Relaxed structures from a DFT study of the I2 stacking fault on (0001) in a random wurtzite Ga0.917B0.083N alloy

They can include metastable forms and reference structures, such as a clean host or a free molecule. Learned potentials proposed many of the starting structures, and made any amorphous part.

The alloy (B6Ga66N72), relaxed in r2SCAN:
144
Lattice="9.3904 -5.4216 0 0 10.8431 0 0 1.8072 15.3265" pbc="T T T"
Ga 6.267 -1.834 0.263
Ga 9.387 -1.798 0.323
Ga 1.556 0.895 0.344
Ga 4.745 0.97 0.334
Ga 7.804 0.966 0.317
Ga 3.224 3.611 0.342
B 6.332 3.649 0.306
Ga 7.747 6.245 0.313
Ga 1.575 6.338 0.318
Ga 4.766 6.306 0.282
Ga 3.114 9.038 0.312
Ga 9.281 3.622 0.357
N 6.48 3.726 2.101
N 6.257 -1.864 2.225
N 7.825 0.89 2.228
N 4.682 6.359 2.226
N 3.076 9.05 2.223
N 9.38 -1.843 2.262
N 1.577 0.885 2.276
N 4.732 0.911 2.272
N 3.169 3.635 2.267
N 9.177 3.75 2.317
N 7.813 6.062 2.288
N 1.547 6.377 2.253
Ga 6.308 1.888 2.838
Ga 4.805 4.529 2.809
B 7.834 4.503 2.784
Ga 9.358 -3.693 2.871
Ga 4.655 -0.932 2.909
Ga 7.805 -0.909 2.884
Ga 3.144 1.813 2.894
Ga 9.34 1.862 2.863
Ga 1.567 4.546 2.892
Ga 6.291 7.156 2.887
Ga 3.119 7.277 2.932
Ga 1.521 9.922 2.941
N 7.843 4.481 4.504
N 7.773 -0.898 4.824
N 0.019 1.764 4.805
N 3.133 1.821 4.82
N 6.248 1.785 4.787
N 9.368 1.801 4.761
N 1.557 4.599 4.836
N 4.696 4.569 4.758
N 6.269 7.216 4.808
N 4.462 -1.031 4.882
N 3.099 7.486 4.908
N 1.753 9.802 4.905
Ga 6.185 -1.82 5.44
Ga 9.379 -1.818 5.431
Ga 1.606 0.845 5.445
Ga 4.675 0.862 5.444
Ga 3.13 3.648 5.42
Ga 6.278 3.631 5.361
Ga 7.828 6.244 5.379
Ga 4.649 6.393 5.429
Ga 0.01 9 5.406
B 3.117 9.035 5.441
Ga 7.842 0.926 5.478
Ga 1.528 6.436 5.515
N 3.133 9.049 7.089
N 6.256 3.615 7.305
N 7.837 6.212 7.345
N 6.288 -1.797 7.363
N 9.384 -1.825 7.359
N 1.564 0.87 7.371
N 4.763 0.93 7.389
N 8.039 1.032 7.44
N 9.366 3.358 7.393
N 3.085 3.66 7.351
N 4.638 6.347 7.355
N 1.306 6.493 7.498
Ga 4.675 -0.916 7.936
Ga 1.55 9.856 7.903
Ga 9.375 -3.641 7.995
Ga 7.858 -0.855 7.995
Ga 3.139 1.827 7.988
Ga 6.363 1.833 8.04
B 9.325 1.842 7.976
Ga 7.851 4.387 8.03
Ga 4.686 4.523 7.963
Ga 1.51 4.596 7.998
Ga 6.268 7.203 7.972
Ga 3.058 7.292 7.956
N 9.185 1.929 9.754
N 1.563 9.936 9.846
N 9.353 -3.642 9.943
N 4.708 -0.89 9.885
N 7.831 -0.91 9.916
N 3.166 1.834 9.922
N 4.697 4.505 9.891
N 1.553 4.567 9.927
N 6.28 7.176 9.901
N 3.131 7.283 9.908
N 6.486 1.9 10.011
N 7.825 4.232 9.98
Ga 3.119 0.002 10.52
Ga 9.357 0.103 10.49
Ga 1.554 2.73 10.547
B 7.824 2.691 10.47
Ga 6.298 5.34 10.516
Ga 9.354 5.351 10.533
Ga 3.155 5.452 10.546
Ga 1.471 8.124 10.472
Ga 7.788 -2.701 10.605
Ga 6.291 -0.002 10.587
Ga 4.78 2.709 10.562
Ga 4.746 8.145 10.592
N 7.844 2.664 12.175
N 0.019 5.44 12.435
N 6.275 5.403 12.416
N 1.598 8.137 12.418
N 6.26 -0.263 12.549
N 3.115 0.002 12.454
N 1.527 2.734 12.481
N 4.741 2.672 12.499
N 3.207 5.463 12.495
N 9.338 5.451 12.466
N 7.604 -2.596 12.573
N 4.934 8.236 12.57
Ga 7.803 0.877 13.025
Ga 9.372 3.595 13.027
B 6.272 -1.815 13.107
Ga 9.31 -1.784 13.112
Ga 4.723 0.831 13.109
Ga 1.537 0.904 13.102
Ga 3.146 3.614 13.105
Ga 6.321 3.626 13.082
Ga 1.592 6.331 13.095
Ga 7.751 6.358 13.129
Ga 3.202 9.029 13.074
Ga 4.808 6.349 13.17
N 6.274 -1.806 14.774
N 4.701 0.942 15.031
N 7.817 0.961 14.97
N 3.13 3.609 15.031
N 1.617 6.315 15.032
N 0 9.044 14.981
N 3.166 9.009 15
N 1.497 11.729 15.034
N 9.34 -1.838 15.052
N 6.288 3.882 15.092
N 4.961 6.201 15.144
N 7.604 6.198 15.067

The alloy (B6Ga66N72), relaxed in r2SCAN:
144
Lattice="9.3904 -5.4216 0 0 10.8431 0 1.5651 -0.9036 15.3281" pbc="T T T"
Ga 6.267 -1.829 0.258
Ga 9.385 -1.796 0.319
Ga 1.554 0.89 0.343
Ga 4.74 0.972 0.339
Ga 7.8 0.975 0.315
Ga 3.226 3.611 0.336
B 6.327 3.649 0.296
Ga 7.745 6.241 0.316
Ga 1.574 6.344 0.32
Ga 4.77 6.305 0.283
Ga 3.111 9.045 0.311
Ga 9.277 3.626 0.354
N 6.481 3.726 2.107
N 6.257 -1.862 2.219
N 7.823 0.892 2.226
N 4.685 6.356 2.227
N 3.074 9.053 2.222
N 9.379 -1.843 2.257
N 1.579 0.88 2.274
N 4.73 0.912 2.278
N 3.173 3.635 2.259
N 9.176 3.751 2.314
N 7.812 6.06 2.291
N 1.546 6.377 2.256
Ga 6.308 1.889 2.842
Ga 4.803 4.528 2.814
B 7.835 4.5 2.785
Ga 9.361 -3.694 2.866
Ga 4.657 -0.937 2.908
Ga 7.806 -0.909 2.88
Ga 3.14 1.818 2.894
Ga 9.338 1.865 2.862
Ga 1.57 4.54 2.884
Ga 6.29 7.161 2.886
Ga 3.123 7.277 2.928
Ga 1.518 9.918 2.945
N 7.849 4.477 4.513
N 9.418 -3.659 4.797
N 6.27 -3.617 4.807
N 7.778 -0.904 4.818
N 3.124 1.83 4.821
N 6.25 1.781 4.793
N 9.368 1.797 4.759
N 1.562 4.583 4.825
N 4.691 4.567 4.765
N 4.466 -1.041 4.882
N 3.106 7.479 4.903
N 1.752 9.791 4.909
Ga 9.382 -1.821 5.43
Ga 1.608 0.835 5.445
Ga 4.662 0.855 5.418
Ga 6.278 3.634 5.36
Ga 9.407 3.561 5.434
Ga 3.128 3.652 5.449
Ga 7.831 6.251 5.36
Ga 4.66 6.392 5.43
B 3.117 9.029 5.441
Ga 6.198 -1.814 5.46
Ga 7.847 0.912 5.478
Ga 1.536 6.416 5.481
N 3.131 -1.803 7.091
N 4.726 0.92 7.344
N 6.258 3.623 7.305
N 7.842 6.237 7.31
N 6.315 -1.773 7.398
N 9.39 -1.835 7.356
N 1.569 0.848 7.369
N 8.046 1.003 7.441
N 9.376 3.315 7.448
N 3.082 3.68 7.402
N 1.328 6.449 7.436
N 4.66 6.352 7.358
Ga 4.672 -0.912 7.928
Ga 3.054 7.274 7.919
Ga 1.547 9.84 7.935
Ga 9.39 -3.653 7.976
Ga 6.286 -3.628 7.979
B 9.381 1.722 7.98
Ga 3.13 1.824 7.99
Ga 6.323 1.812 7.962
Ga 7.859 4.426 7.995
Ga 4.705 4.541 8.002
Ga 1.479 4.599 8.038
Ga 7.903 -0.851 8.056
N 9.381 1.559 9.742
N 6.3 -3.592 9.915
N 9.4 -3.629 9.909
N 4.71 -0.888 9.878
N 6.254 1.795 9.886
N 3.117 1.858 9.924
N 7.838 4.471 9.914
N 3.117 7.259 9.856
N 1.54 9.908 9.894
N 8.052 -0.811 10.023
N 4.7 4.56 9.95
N 1.341 4.656 9.997
Ga 4.691 -2.704 10.518
Ga 3.112 0.01 10.53
Ga 6.327 -0.006 10.543
B 9.382 -0.014 10.476
Ga 7.886 2.613 10.461
Ga 1.531 2.778 10.545
Ga 3.069 5.454 10.53
Ga 1.479 8.058 10.473
Ga 7.874 -2.708 10.605
Ga 4.721 2.731 10.565
Ga 6.32 5.438 10.613
Ga 9.364 5.421 10.592
N 9.377 0.009 12.181
N 7.838 2.695 12.379
N 1.492 8.166 12.425
N 4.68 -2.702 12.453
N 3.08 0.024 12.468
N 6.286 -0.035 12.484
N 1.58 2.729 12.474
N 4.766 2.751 12.509
N 3.171 5.447 12.459
N 7.832 -2.962 12.561
N 6.502 5.535 12.584
N 9.171 5.539 12.567
Ga 9.364 -1.805 13.029
Ga 1.537 6.326 13.028
B 7.843 -4.521 13.112
Ga 6.286 -1.871 13.108
Ga 1.479 0.921 13.125
Ga 4.698 0.898 13.105
Ga 7.859 0.932 13.079
Ga 3.159 3.629 13.11
Ga 9.307 3.647 13.115
Ga 4.777 6.333 13.096
Ga 3.086 9.033 13.08
Ga 6.378 3.639 13.157
N 7.844 -4.514 14.777
N 6.265 -1.764 15.031
N 9.381 -1.739 14.971
N 4.691 0.896 15.031
N 3.183 3.608 15.041
N 1.562 6.34 14.981
N 4.735 6.304 15.016
N 3.056 9.016 15.019
N 10.903 -4.552 15.061
N 7.844 1.177 15.09
N 6.528 3.491 15.135
N 9.165 3.486 15.059

The alloy (B6Ga66N72), relaxed in r2SCAN:
144
Lattice="9.3904 -5.4216 0 0 10.8431 0 -1.5651 -0.9036 15.3253" pbc="T T T"
Ga 3.112 -1.802 0.309
Ga 6.26 -1.833 0.258
Ga 1.555 0.89 0.346
Ga 4.738 0.967 0.334
Ga 7.799 0.968 0.321
Ga -0.004 3.624 0.32
Ga 3.222 3.613 0.34
B 6.329 3.648 0.304
Ga 7.746 6.241 0.315
Ga 1.575 6.344 0.321
Ga 4.766 6.306 0.284
Ga 9.28 3.624 0.358
N 6.482 3.726 2.104
N 6.255 -1.862 2.219
N 3.075 -1.792 2.219
N 7.823 0.891 2.231
N 4.682 6.355 2.227
N 1.576 0.882 2.278
N 4.731 0.908 2.271
N -0.011 3.581 2.258
N 3.17 3.636 2.265
N 7.812 6.061 2.291
N 1.548 6.377 2.258
N -0.213 9.173 2.318
Ga 6.306 1.888 2.842
Ga 4.807 4.526 2.813
B 7.833 4.501 2.786
Ga 6.289 -3.684 2.883
Ga 1.521 -0.924 2.945
Ga 4.655 -0.936 2.905
Ga 7.804 -0.91 2.884
Ga -0.032 1.734 2.872
Ga 3.142 1.814 2.89
Ga 1.566 4.542 2.892
Ga -0.052 7.286 2.864
Ga 3.123 7.278 2.932
N 7.844 4.479 4.513
N 6.268 -3.621 4.801
N 7.77 -0.899 4.824
N 0.021 1.779 4.805
N 3.131 1.82 4.814
N 6.246 1.778 4.791
N 1.556 4.589 4.834
N 4.703 4.56 4.765
N -0.02 7.225 4.76
N 1.761 -1.046 4.909
N 4.464 -1.039 4.875
N 3.112 7.486 4.908
Ga 7.829 -4.59 5.363
B 3.134 -1.806 5.441
Ga 6.185 -1.819 5.448
Ga 1.603 0.844 5.434
Ga 4.665 0.847 5.43
Ga 3.131 3.644 5.424
Ga 6.282 3.618 5.378
Ga 4.659 6.386 5.427
Ga 0.017 8.999 5.418
Ga 7.846 0.923 5.481
Ga -0.02 3.617 5.454
Ga 1.538 6.429 5.491
N 3.158 -1.791 7.113
N 7.838 -4.602 7.315
N 6.263 3.58 7.339
N 6.288 -1.798 7.371
N 1.55 0.867 7.353
N 4.729 0.902 7.361
N 8.048 1.03 7.437
N -0.029 3.631 7.4
N 3.088 3.653 7.358
N 4.655 6.33 7.352
N 1.338 6.477 7.446
N -0.013 8.787 7.406
Ga 1.565 -0.982 7.907
Ga 3.071 7.278 7.931
Ga 6.272 -3.643 7.973
Ga 4.707 -0.912 8
Ga 7.816 -0.824 8.047
Ga -0.011 1.796 7.979
Ga 3.121 1.81 7.971
Ga 6.326 1.76 8.023
Ga 7.849 4.432 8.007
Ga 4.696 4.511 7.978
Ga 1.522 4.603 8.009
B -0.009 7.236 7.97
N -0.014 7.244 9.623
N 6.279 -3.634 9.904
N 1.613 -0.895 9.859
N -0.015 1.849 9.918
N 3.122 1.798 9.896
N 4.715 4.469 9.908
N 7.8 4.486 9.945
N 3.164 7.272 9.875
N 4.905 -0.824 10.005
N 7.601 -0.769 10.008
N 6.258 1.526 9.986
N 1.564 4.571 9.953
Ga 1.533 8.122 10.45
Ga 7.795 -2.646 10.548
Ga 0.008 0.006 10.529
Ga 3.206 -0.009 10.546
B 6.252 -0.016 10.537
Ga 4.729 2.628 10.517
Ga 7.806 2.628 10.49
Ga -0.064 5.48 10.485
Ga 4.741 -2.71 10.587
Ga 1.584 2.74 10.559
Ga 6.232 5.422 10.607
Ga 3.19 5.453 10.59
N 6.238 -0.031 12.216
N 4.701 2.697 12.418
N 7.781 2.733 12.434
N 0.036 5.461 12.425
N 1.538 8.131 12.401
N 4.7 -2.974 12.549
N 7.843 -2.7 12.476
N -0.035 0.021 12.467
N 3.157 -0.035 12.486
N 1.635 2.757 12.505
N 3.372 5.537 12.568
N 6.044 5.535 12.573
Ga 6.23 -1.83 13.041
Ga 7.794 0.892 13.031
Ga 7.749 -4.507 13.123
Ga 3.147 -1.881 13.082
Ga 1.572 0.905 13.106
Ga 4.728 0.923 13.095
Ga 0.026 3.639 13.095
Ga 6.189 3.641 13.117
Ga 1.644 6.333 13.077
B 4.709 6.319 13.107
Ga -0.027 9.033 13.085
Ga 3.24 3.648 13.167
N 4.71 6.326 14.774
N 3.129 -1.77 15.011
N 6.247 -1.749 14.979
N 1.56 0.899 15.032
N 7.821 0.914 14.983
N 0.051 3.612 15.031
N 1.602 6.303 15
N -0.07 9.016 15.02
N 7.775 -4.554 15.059
N 4.713 1.173 15.097
N 3.395 3.492 15.142
N 6.039 3.484 15.06

The alloy (B6Ga66N72), relaxed in r2SCAN:
144
Lattice="9.3904 -5.4216 0 0 10.8431 0 1.5651 0.9036 15.3255" pbc="T T T"
Ga 6.264 -1.833 0.25
Ga 9.381 -1.8 0.312
Ga 1.554 0.896 0.347
Ga 4.741 0.977 0.335
Ga 7.806 0.971 0.306
Ga 3.216 3.613 0.342
B 6.327 3.646 0.293
Ga 7.74 6.237 0.313
Ga 1.594 6.344 0.331
Ga 4.773 6.305 0.29
Ga 3.142 9.06 0.288
Ga 9.289 3.637 0.369
N 6.483 3.728 2.106
N 6.252 -1.862 2.21
N 7.826 0.893 2.221
N 4.686 6.355 2.23
N 3.087 9.058 2.207
N 9.38 -1.842 2.251
N 1.579 0.885 2.277
N 4.73 0.909 2.271
N 3.17 3.635 2.267
N 9.18 3.757 2.322
N 7.811 6.062 2.29
N 1.556 6.376 2.263
Ga 6.308 1.89 2.832
Ga 4.807 4.527 2.814
B 7.834 4.503 2.788
Ga 9.36 -3.69 2.866
Ga 4.659 -0.932 2.911
Ga 7.804 -0.909 2.868
Ga 3.144 1.814 2.895
Ga 9.343 1.866 2.855
Ga 1.567 4.542 2.892
Ga 6.289 7.162 2.884
Ga 3.127 7.283 2.928
Ga 1.527 9.92 2.941
N 7.843 4.481 4.512
N 9.415 -3.651 4.798
N 7.771 -0.901 4.805
N 3.131 1.817 4.822
N 6.244 1.786 4.782
N 9.372 1.804 4.753
N 1.556 4.587 4.835
N 4.696 4.565 4.766
N 6.264 7.226 4.803
N 4.464 -1.037 4.883
N 3.103 7.481 4.905
N 1.753 9.793 4.906
Ga 6.193 -1.813 5.448
Ga 9.369 -1.813 5.434
Ga 1.604 0.838 5.442
Ga 4.673 0.855 5.437
Ga 7.842 0.921 5.449
Ga 3.129 3.643 5.428
Ga 6.28 3.628 5.37
Ga 9.399 3.573 5.422
Ga 7.827 6.256 5.357
Ga 4.654 6.39 5.431
B 3.118 9.027 5.441
Ga 1.528 6.423 5.499
N 3.134 9.034 7.089
N 6.265 3.61 7.324
N 7.832 6.252 7.306
N 6.306 -1.775 7.377
N 9.357 -1.812 7.366
N 1.557 0.852 7.369
N 4.758 0.915 7.377
N 8.039 1.027 7.392
N 9.354 3.343 7.429
N 3.086 3.648 7.364
N 4.646 6.339 7.361
N 1.302 6.458 7.473
Ga 4.676 -0.93 7.941
Ga 3.043 7.268 7.937
Ga 1.552 9.833 7.914
Ga 9.376 -3.633 7.978
Ga 7.861 -0.802 8.039
Ga 3.137 1.803 7.984
Ga 6.37 1.806 8.016
B 9.314 1.773 7.966
Ga 4.692 4.514 7.981
Ga 7.846 4.458 8.013
Ga 1.498 4.565 8.009
Ga 6.272 7.222 7.971
N 9.171 1.699 9.741
N 9.379 -3.58 9.91
N 4.712 -0.937 9.894
N 3.171 1.778 9.913
N 1.529 4.496 9.943
N 4.717 4.474 9.916
N 7.826 4.559 9.945
N 3.094 7.212 9.877
N 6.273 7.265 9.902
N 1.561 9.884 9.859
N 7.826 -0.623 9.99
N 6.492 1.695 9.973
Ga 1.561 0.872 10.519
Ga 4.781 0.883 10.518
B 7.833 0.934 10.452
Ga 9.36 3.526 10.469
Ga 3.113 3.597 10.549
Ga 1.454 6.341 10.465
Ga 4.698 6.315 10.531
Ga 3.14 9.017 10.54
Ga 6.331 -1.762 10.572
Ga 9.316 -1.769 10.597
Ga 6.304 3.567 10.562
Ga 7.824 6.377 10.608
N 7.861 0.961 12.161
N 9.403 3.634 12.416
N 1.539 6.317 12.418
N 6.508 -1.918 12.54
N 1.544 0.873 12.466
N 4.733 0.875 12.452
N 3.07 3.587 12.483
N 6.265 3.65 12.487
N 4.731 6.3 12.48
N 3.197 9.014 12.464
N 9.162 -1.928 12.553
N 7.828 6.587 12.562
Ga 6.364 -0.01 13.009
Ga 9.329 -0.018 13.013
B 7.838 -2.704 13.095
Ga 3.137 -0.009 13.093
Ga 1.465 2.685 13.115
Ga 4.684 2.704 13.101
Ga 7.842 2.736 13.078
Ga 3.123 5.421 13.083
Ga 9.328 5.444 13.11
Ga 1.584 8.138 13.086
Ga 4.806 8.123 13.089
Ga 6.338 5.46 13.17
N 7.838 -2.712 14.761
N 6.299 0.068 14.959
N 9.373 0.055 14.959
N 4.689 2.709 15.028
N 3.175 5.419 15.024
N 4.749 8.119 15.011
N 1.584 8.157 15.022
N 3.075 10.831 15.026
N 10.898 -2.751 15.054
N 7.842 2.977 15.094
N 6.518 5.299 15.144
N 9.17 5.286 15.056

The alloy (B6Ga66N72), relaxed in r2SCAN:
144
Lattice="9.3904 -5.4216 0 0 10.8431 0 -1.5651 0.9036 15.3241" pbc="T T T"
Ga 6.286 -1.827 0.246
Ga 3.13 -1.8 0.312
Ga 1.557 0.88 0.341
Ga 7.815 0.968 0.303
Ga 0.015 3.613 0.321
Ga 3.212 3.617 0.319
Ga 9.286 3.619 0.348
B 6.326 3.654 0.325
Ga 7.746 6.24 0.322
Ga 1.59 6.335 0.313
Ga 4.775 6.312 0.284
Ga 4.733 0.976 0.358
N 6.478 3.734 2.107
N 6.261 -1.861 2.209
N 7.828 0.891 2.218
N 1.552 6.371 2.25
N 4.685 6.36 2.226
N 3.079 9.051 2.223
N 1.579 0.878 2.273
N 4.727 0.911 2.287
N -0.002 3.576 2.258
N 3.165 3.636 2.25
N 7.812 6.063 2.296
N -0.213 9.172 2.311
Ga 6.31 1.891 2.831
Ga 4.8 4.531 2.807
B 7.832 4.503 2.785
Ga 4.659 -0.936 2.909
Ga 7.81 -0.911 2.87
Ga -0.026 1.728 2.87
Ga 3.137 1.817 2.894
Ga 1.569 4.542 2.894
Ga 6.29 7.164 2.884
Ga -0.046 7.285 2.853
Ga 3.122 7.276 2.929
Ga 1.52 9.917 2.942
N 7.845 4.478 4.512
N 6.264 -3.617 4.803
N 7.773 -0.903 4.807
N 0.027 1.768 4.803
N 3.127 1.821 4.821
N 6.248 1.786 4.78
N 1.558 4.587 4.837
N 4.696 4.567 4.759
N -0.018 7.223 4.751
N 4.463 -1.037 4.88
N 3.101 7.479 4.904
N 1.752 9.794 4.906
Ga 6.191 -1.813 5.448
Ga 1.606 0.835 5.449
Ga 4.672 0.858 5.429
Ga -0.021 3.607 5.438
Ga 3.135 3.645 5.429
Ga 6.276 3.628 5.368
Ga 7.827 6.255 5.356
Ga 4.653 6.391 5.43
Ga 0.014 8.991 5.423
B 3.116 9.027 5.439
Ga 7.843 0.919 5.452
Ga 1.53 6.424 5.499
N 3.132 -1.808 7.082
N 6.256 3.608 7.324
N 7.83 6.248 7.305
N 6.295 -1.773 7.377
N 1.563 0.849 7.379
N 4.756 0.923 7.366
N 8.04 1.019 7.397
N -0.034 3.608 7.373
N 3.099 3.657 7.364
N 4.644 6.347 7.359
N -0.025 8.756 7.43
N 1.305 6.457 7.468
Ga 4.661 -0.916 7.932
Ga 3.043 7.275 7.939
Ga 1.563 9.828 7.931
Ga 6.27 -3.619 7.97
Ga 7.848 -0.812 8.045
Ga -0.014 1.782 7.977
Ga 3.143 1.815 7.983
Ga 6.369 1.802 8.016
Ga 7.851 4.44 7.99
Ga 4.697 4.534 7.999
Ga 1.507 4.57 7.995
B -0.07 7.18 7.969
N -0.212 7.091 9.746
N 6.281 -3.574 9.901
N 4.672 -0.896 9.875
N -0.013 1.827 9.912
N 3.176 1.814 9.913
N 1.551 4.507 9.917
N 4.731 4.532 9.945
N 7.84 4.511 9.908
N 3.089 7.234 9.875
N 1.586 9.874 9.885
N 7.791 -0.657 10.004
N 6.488 1.686 9.973
Ga 1.578 0.877 10.509
Ga 4.77 0.917 10.536
B 7.818 0.897 10.464
Ga -0.052 3.662 10.547
Ga 1.472 6.334 10.477
Ga -0.012 8.923 10.458
Ga 6.24 -1.76 10.572
Ga 3.133 3.633 10.556
Ga 6.303 3.565 10.552
Ga 7.821 6.314 10.556
Ga 4.689 6.389 10.575
Ga 3.169 9.012 10.597
N 7.838 0.901 12.145
N 1.591 0.862 12.449
N 1.589 6.313 12.44
N 0.066 8.994 12.405
N 6.044 -1.914 12.537
N 4.712 0.966 12.482
N -0.068 3.586 12.477
N 6.257 3.649 12.47
N 3.127 3.663 12.488
N 7.798 6.298 12.493
N 4.694 6.6 12.542
N 3.373 -1.917 12.554
Ga 6.275 -0.013 13.012
Ga 7.849 2.684 13.011
Ga -0.019 5.435 13.017
B 4.709 -2.695 13.088
Ga 7.726 -2.733 13.124
Ga 3.191 -0.032 13.098
Ga 1.548 2.7 13.089
Ga 6.185 5.462 13.129
Ga 1.661 8.119 13.08
Ga -0.003 10.805 13.077
Ga 4.694 2.783 13.171
Ga 3.195 5.48 13.151
N 4.719 -2.707 14.756
N 3.151 0.052 15.024
N 6.292 0.05 14.958
N 1.559 2.703 15.02
N 7.845 2.713 14.967
N 0.039 5.422 14.975
N 1.615 8.115 15.003
N -0.056 10.812 15.016
N 7.775 -2.755 15.06
N 4.707 2.994 15.145
N 3.384 5.311 15.136
N 6.036 5.292 15.07

The alloy (B6Ga66N72), relaxed in r2SCAN:
144
Lattice="9.3904 -5.4216 0 0 10.8431 0 0 -1.8072 15.3237" pbc="T T T"
Ga 3.122 -1.796 0.314
Ga 6.26 -1.844 0.282
Ga 1.564 0.89 0.34
Ga 4.751 0.98 0.329
Ga 7.81 0.969 0.303
Ga 0.006 3.6 0.339
Ga 3.224 3.612 0.346
B 6.334 3.647 0.282
Ga 7.743 6.228 0.293
Ga 1.573 6.343 0.306
Ga 4.762 6.308 0.284
Ga 9.284 3.634 0.353
N 6.488 3.731 2.096
N 6.251 -1.867 2.234
N 3.078 -1.791 2.226
N 7.827 0.893 2.219
N 1.547 6.374 2.246
N 4.681 6.357 2.225
N 9.386 -1.852 2.272
N 1.582 0.881 2.272
N 4.735 0.913 2.267
N 3.172 3.633 2.27
N 9.178 3.755 2.311
N 7.811 6.058 2.277
Ga 6.312 1.893 2.829
Ga 4.81 4.528 2.807
B 7.833 4.502 2.776
Ga 6.289 -3.689 2.885
Ga 9.361 -3.7 2.87
Ga 1.521 -0.923 2.944
Ga 4.656 -0.931 2.913
Ga 7.807 -0.91 2.873
Ga 3.145 1.812 2.894
Ga 9.342 1.866 2.854
Ga 1.569 4.543 2.893
Ga 3.119 7.275 2.929
N 7.845 4.481 4.508
N 6.265 -3.619 4.804
N 7.774 -0.899 4.812
N 0.024 1.766 4.803
N 3.129 1.815 4.82
N 6.246 1.786 4.776
N 9.374 1.802 4.751
N 1.558 4.589 4.837
N 4.699 4.567 4.758
N 1.751 -1.048 4.909
N 4.462 -1.034 4.886
N 3.102 7.479 4.905
Ga 7.826 -4.589 5.361
B 3.115 -1.816 5.441
Ga 6.192 -1.813 5.447
Ga 9.371 -1.817 5.438
Ga 4.675 0.86 5.436
Ga 3.135 3.643 5.42
Ga 6.28 3.628 5.363
Ga 4.655 6.39 5.431
Ga 0.01 8.992 5.42
Ga 1.603 0.837 5.45
Ga 7.842 0.924 5.453
Ga 1.531 6.426 5.503
N 3.13 -1.809 7.089
N 7.826 -4.593 7.309
N 6.262 3.608 7.313
N 6.3 -1.769 7.378
N 9.361 -1.817 7.376
N 1.552 0.853 7.379
N 4.76 0.929 7.374
N 8.037 1.032 7.397
N 9.358 3.338 7.423
N 3.097 3.649 7.353
N 4.651 6.341 7.36
N 1.31 6.462 7.476
Ga 1.548 -1.013 7.918
Ga 4.664 -0.915 7.928
Ga 3.056 7.269 7.948
Ga 6.27 -3.614 7.977
Ga 9.364 -3.641 7.993
Ga 7.86 -0.798 8.033
Ga 3.136 1.809 7.983
Ga 6.37 1.817 8.031
B 9.319 1.771 7.969
Ga 7.846 4.444 7.995
Ga 4.699 4.517 7.98
Ga 1.515 4.567 7.993
N 9.182 1.689 9.741
N 6.278 -3.554 9.912
N 9.341 -3.597 9.939
N 1.547 -0.966 9.865
N 4.674 -0.899 9.871
N 3.156 1.789 9.913
N 1.568 4.501 9.917
N 4.728 4.485 9.912
N 7.828 4.523 9.911
N 3.128 7.212 9.896
N 7.822 -0.62 9.984
N 6.488 1.721 10
Ga 3.132 -1.821 10.544
Ga 6.286 -1.711 10.537
Ga 9.349 -1.75 10.545
Ga 1.547 0.871 10.516
Ga 4.769 0.91 10.527
B 7.829 0.929 10.463
Ga 9.354 3.508 10.474
Ga 1.48 6.339 10.456
Ga 7.781 -4.537 10.602
Ga 3.139 3.6 10.558
Ga 6.301 3.609 10.607
Ga 4.738 6.312 10.569
N 7.856 0.963 12.144
N 9.378 3.577 12.433
N 1.611 6.316 12.404
N 3.164 -1.838 12.471
N 9.365 -1.837 12.471
N 6.276 -1.746 12.483
N 1.515 0.865 12.458
N 4.716 0.956 12.462
N 3.162 3.586 12.501
N 4.93 6.212 12.541
N 7.601 -4.644 12.561
N 6.265 3.875 12.555
Ga 9.38 0.028 13.007
Ga 7.773 2.721 13.046
Ga 9.305 -5.462 13.1
Ga 7.787 -2.762 13.107
Ga 4.755 -2.749 13.101
Ga 3.14 0.001 13.088
Ga 6.32 0.097 13.068
Ga 1.565 2.691 13.099
Ga 3.21 5.419 13.071
B 6.271 5.423 13.094
Ga 1.564 8.115 13.087
Ga 4.776 2.759 13.172
N 6.269 5.419 14.761
N 9.342 -5.472 15.042
N 4.711 -2.664 15.026
N 7.824 -2.681 15.029
N 3.134 0 15.018
N 9.389 0.033 14.963
N 7.609 2.567 15.012
N 1.612 2.695 15.035
N 3.166 5.41 14.998
N 1.507 8.114 15.021
N 6.294 0.289 15.078
N 4.955 2.592 15.141
